Relaxed surfaces of Ta2TeS3 (P21/m)

Miller indices refer to the conventional cell with roughly a = 11.9 Å, b = 3.4 Å, c = 6.8 Å, beta = 91.0°. A slab's termination, or an adsorbate's site, needn't be the most stable one. Unless it was free, the lattice is the bulk crystal's, which may come from another functional.

A (001) slab (12 S, 8 Ta and 4 Te atoms), relaxed in r2SCAN:
24
Lattice="3.454 0 0 0 11.8772 0 0 0 25.8088" pbc="T T F"
Te 2.591 3.272 7.443
S 0.864 0.289 7.908
S 0.864 6.414 8.219
S 2.591 9.321 8.188
Ta 2.591 1.133 9.434
Ta 0.864 4.161 9.424
Ta 2.591 7.445 9.645
Ta 0.864 10.464 9.636
S 0.864 2.273 10.875
S 2.591 5.184 10.853
S 2.591 11.305 11.161
Te 0.864 8.325 11.626
Te 2.591 3.14 14.183
S 0.864 0.161 14.648
S 2.591 9.192 14.934
S 0.864 6.282 14.956
Ta 2.591 1.002 16.172
Ta 0.864 4.021 16.164
Ta 2.591 7.305 16.385
Ta 0.864 10.333 16.374
S 0.864 2.144 17.621
S 2.591 5.052 17.59
S 2.591 11.177 17.901
Te 0.864 8.194 18.366
